Relaxed crystal structures

SiS2 (P-3m1), relaxed in vdW-DF3-opt2:
{"group": "P-3m1", "cell": {"a": 3.289, "c": 5.789}, "sites": [["Si", "1a", 0, 0, 0], ["S", "2d", "1/3", "2/3", 0.2293]]}
